Relaxed structures: Pm-3m YPt3(110) on I-42d CuPN2(110)

4 cells of YPt3(110) on 4 of CuPN2(110), with [1-1-2] along [1-11]; the film is strained by +3.5% and −1.4% in the plane and −0.4% along its normal. The learned potential PET-MAD placed the film on the substrate, for up to three pairs of terminations. DFT then relaxed up to 6 Å on each side of the interface, with the rest of the substrate held and the rest of the film rigid, and the same atoms of each slab alone.

The strained slab of Pm-3m YPt3(110) alone (48 Pt and 16 Y atoms), relaxed in r2SCAN+rVV10:
64
Lattice="-9.9193 0 0 -3.026 -9.729 0 0 0 23.04" pbc="T T F"
Y -3.929 -8.284 6.601
Y -10.612 -5.852 6.601
Y -7.375 -3.42 6.601
Y -4.139 -0.987 6.601
Pt -8.888 -8.285 6.785
Pt -5.651 -5.853 6.785
Pt -2.415 -3.421 6.785
Pt -9.098 -0.988 6.785
Pt -11.388 -8.266 7.923
Pt -6.388 -8.304 7.924
Pt -3.151 -5.872 7.924
Pt -8.151 -5.833 7.923
Pt -9.835 -3.439 7.924
Pt -4.915 -3.401 7.923
Pt -6.598 -1.007 7.924
Pt -1.679 -0.969 7.923
Pt -3.928 -8.285 9.414
Pt -10.611 -5.852 9.414
Pt -7.375 -3.42 9.414
Pt -4.139 -0.988 9.414
Y -8.888 -8.285 9.487
Y -5.652 -5.852 9.487
Y -2.415 -3.42 9.487
Y -9.098 -0.988 9.487
Pt -11.377 -8.27 10.882
Pt -6.398 -8.3 10.883
Pt -3.162 -5.868 10.883
Pt -8.141 -5.838 10.882
Pt -9.845 -3.436 10.883
Pt -4.904 -3.405 10.882
Pt -6.609 -1.003 10.883
Pt -1.668 -0.973 10.882
Pt -8.887 -8.284 12.324
Y -3.929 -8.286 12.328
Y -10.612 -5.854 12.328
Pt -5.651 -5.852 12.324
Y -7.375 -3.421 12.328
Pt -2.414 -3.42 12.324
Pt -9.097 -0.987 12.324
Y -4.139 -0.989 12.328
Pt -11.352 -8.308 13.715
Pt -6.421 -8.261 13.718
Pt -8.115 -5.876 13.715
Pt -3.184 -5.829 13.718
Pt -9.867 -3.397 13.718
Pt -4.879 -3.444 13.715
Pt -6.631 -0.965 13.718
Pt -1.643 -1.012 13.715
Pt -3.921 -8.281 15.166
Pt -10.604 -5.849 15.166
Pt -7.368 -3.417 15.166
Pt -4.132 -0.985 15.166
Y -8.888 -8.284 15.291
Y -5.652 -5.852 15.291
Y -2.415 -3.42 15.291
Y -9.098 -0.987 15.291
Pt -6.349 -8.35 16.454
Pt -11.422 -8.206 16.454
Pt -3.113 -5.918 16.454
Pt -8.185 -5.774 16.454
Pt -9.796 -3.485 16.454
Pt -4.949 -3.342 16.454
Pt -6.559 -1.053 16.454
Pt -1.713 -0.909 16.454
